Relaxed point defects in InY3O6 (Ia-3)

Each is one defect in a periodic cell, named by the atoms that it adds and removes. Nearby atoms may have rearranged, and its site needn't be the most stable one. Unless it was free, the lattice is the bulk crystal's, which may come from another functional.

One O vacancy (In8O47Y24), relaxed in HSE06:
79
Lattice="0 0 -10.4875 0 10.4875 0 10.4875 10.4875 -10.4875" pbc="T T T"
O 9.336 12.102 -19.706
O 9.227 16.895 -19.347
In 7.875 18.347 -18.361
Y 10.119 10.485 -18.343
O 9.186 14.559 -17.353
O 9.298 19.344 -16.996
O 8.811 11.759 -16.917
O 6.861 17.01 -16.895
Y 10.461 13.096 -16.072
Y 7.854 10.133 -15.746
Y 7.862 15.38 -15.74
Y 10.464 18.353 -15.372
Y 5.281 13.18 -15.314
O 6.869 11.772 -14.564
O 8.858 16.994 -14.561
O 4.069 6.895 -14.47
O 6.41 8.876 -14.474
O 9.286 14.106 -14.448
O 3.995 11.661 -14.234
O 9.211 9.327 -14.111
O 6.495 14.567 -14.108
Y 4.866 5.266 -13.111
In 7.867 7.871 -13.113
Y 5.603 10.497 -13.125
In 7.892 13.108 -13.091
Y 10.127 15.724 -13.102
O 3.976 9.316 -12.142
O 9.241 11.666 -12.088
O 6.515 16.896 -12.122
O 6.441 12.121 -11.78
O 4.067 14.092 -11.801
O 9.318 17.357 -11.758
O 3.619 6.512 -11.665
O 6.864 9.232 -11.672
O 1.63 11.751 -11.652
O 8.887 14.462 -11.635
Y 5.255 7.853 -10.877
Y 2.627 4.878 -10.473
Y 2.629 10.125 -10.513
Y 7.883 10.853 -10.49
Y 7.879 16.091 -10.483
Y 5.262 13.125 -10.161
Y 0.003 7.859 -10.122
O 3.783 11.662 -9.46
O 1.613 6.502 -9.316
O 8.864 9.212 -9.329
O 6.909 14.47 -9.298
O 1.247 3.594 -9.151
O 6.428 6.881 -9.235
O 4.074 8.807 -9.238
O 4.061 4.161 -8.974
O 1.277 9.326 -8.871
O 6.535 11.663 -8.864
Y 4.912 10.418 -8.004
Y 0.366 5.218 -7.852
In 2.605 7.867 -7.878
In 7.866 13.11 -7.87
Y 5.612 15.749 -7.881
In 2.825 13.167 -7.654
O 3.968 6.451 -6.874
O 6.51 9.318 -6.898
O 1.165 11.55 -6.711
O 1.174 6.909 -6.516
O 6.365 14.098 -6.502
O 3.664 9.333 -6.443
O 1.5 4.046 -6.299
Y 5.239 7.892 -5.618
Y 2.606 5.631 -5.237
Y 2.532 10.794 -5.213
O 3.626 3.997 -4.082
O 1.605 9.215 -4.067
O 1.164 1.636 -3.926
O 1.258 6.426 -3.613
In 2.609 2.635 -2.631
In 2.612 7.859 -2.613
Y 0.342 10.49 -2.597
O 1.263 4.075 -1.611
O 1.161 8.856 -1.274
Y 0.041 2.624 -0.314
